Relaxed point defects in Ga4SnSb2Se (I-42m)

Each is one defect in a periodic cell, named by the atoms that it adds and removes. Nearby atoms may have rearranged, and its site needn't be the most stable one. Unless it was free, the lattice is the bulk crystal's, which may come from another functional.

As in place of one Se atom (AsGa64Sb32Se15Sn16, charge -1), relaxed in r2SCAN+rVV10:
128
Lattice="12.0635 12.0635 0 -12.0635 12.0635 0 0 12.0635 12.081" pbc="T T T"
Se -3.013 3.026 0.003
Se 3.017 3.024 0.005
Sn 0.005 6.023 0.001
Se -9.048 9.059 0.004
Se 3.017 9.057 0.001
Se 9.049 9.057 0.004
Sn -6.031 12.059 -0.001
Sn 6.034 12.051 0.002
Se 3.017 15.088 0
Sn -6.03 18.086 -0.001
Sn -0.003 18.086 0.001
Sn 6.033 18.09 -0.001
Sn 0 24.118 0.02
Ga 1.516 4.502 1.485
Ga -1.529 7.552 1.469
Ga 4.505 7.555 1.472
Ga -4.511 10.535 1.478
Ga 1.52 10.542 1.474
Ga 7.561 10.547 1.486
Ga -7.562 13.574 1.477
Ga -1.521 13.581 1.462
Ga 4.509 13.588 1.47
Ga 10.536 13.589 1.494
Ga -4.505 16.567 1.48
Ga 1.527 16.573 1.479
Ga 7.555 16.571 1.48
Ga -1.515 19.623 1.476
Ga 4.506 19.619 1.473
Ga 1.525 22.598 1.504
Sb -0.002 9.042 3.017
Sb -3.011 12.058 3.018
Sb 3.02 12.058 3.019
Sb -6.036 15.075 3.019
Sb -0.003 15.074 3.016
Sb 6.033 15.072 3.022
Sb -9.043 18.089 3.021
Sb -3.011 18.092 3.019
Sb 3.016 18.097 3.027
Sb 9.054 18.087 3.025
Sb -6.033 21.105 3.018
Sb -0.025 21.117 3.036
Sb 6.023 21.112 3.024
Sb -3.001 24.102 3.035
Sb 3.007 24.142 3.036
Sb 0.017 27.129 3.033
Ga 1.491 7.518 4.564
Ga -1.489 10.57 4.568
Ga 4.546 10.572 4.571
Ga -4.542 13.55 4.562
Ga 1.493 13.555 4.561
Ga 7.543 13.556 4.564
Ga -7.522 16.601 4.578
Ga -1.487 16.605 4.569
Ga 4.543 16.603 4.567
Ga 10.571 16.584 4.572
Ga -4.537 19.586 4.568
Ga 1.492 19.605 4.567
Ga 7.522 19.586 4.559
Ga 4.522 22.632 4.574
Ga -1.426 22.699 4.631
Ga 1.43 25.557 4.622
Se 0.001 6.034 6.043
Se -6.034 12.071 6.044
Se 0.001 12.073 6.043
Se 6.036 12.073 6.041
Sn -3.016 15.071 6.038
Sn 3.017 15.072 6.042
Se -6.029 18.104 6.044
Se 0.001 18.106 6.042
Se 6.032 18.103 6.041
Sn -9.047 21.103 6.04
Sn -3 21.117 6.005
Sn 9.048 21.102 6.041
As 0.003 24.128 6.04
Sn 3.005 27.12 6.009
Sn 3.003 21.114 6.075
Sn -3.001 27.12 6.071
Ga 1.49 10.568 7.515
Ga -1.493 13.556 7.522
Ga 4.542 13.552 7.52
Ga -4.539 16.603 7.515
Ga 1.488 16.604 7.513
Ga 7.525 16.599 7.505
Ga -7.522 19.587 7.523
Ga -1.491 19.609 7.514
Ga 4.539 19.585 7.516
Ga 10.573 19.582 7.519
Ga -4.519 22.633 7.507
Ga 7.52 22.633 7.513
Ga 1.431 22.699 7.45
Ga -1.425 25.556 7.455
Ga 4.524 25.621 7.518
Ga 1.495 28.645 7.51
Sb 0.029 21.118 9.044
Sb -3.004 24.145 9.041
Sb 3.006 24.103 9.045
Sb -0.014 27.127 9.047
Sb 3.012 12.06 9.063
Sb 0.004 15.074 9.065
Sb -3.012 18.1 9.052
Sb 3.011 18.093 9.063
Sb -6.022 21.112 9.055
Sb 6.035 21.104 9.065
Sb 9.045 24.123 9.063
Sb -6.026 27.137 9.063
Sb 6.034 27.136 9.059
Sb -3.018 30.151 9.061
Sb 3.012 30.151 9.056
Sb 0.003 33.168 9.066
Ga 1.523 13.583 10.62
Ga -1.526 16.575 10.602
Ga 4.506 16.566 10.602
Ga -4.504 19.62 10.608
Ga 1.516 19.625 10.607
Ga 7.563 19.62 10.611
Ga -7.551 22.599 10.602
Ga -1.524 22.599 10.576
Ga 4.505 22.611 10.599
Ga 10.544 22.605 10.609
Ga -4.498 25.637 10.604
Ga 1.53 25.652 10.587
Ga 7.556 25.653 10.614
Ga -1.512 28.628 10.598
Ga 4.51 28.634 10.602
Ga 1.531 31.678 10.613
Se -3.013 21.123 12.079
Sn 0.002 24.118 12.061
Se -3.015 27.151 12.08
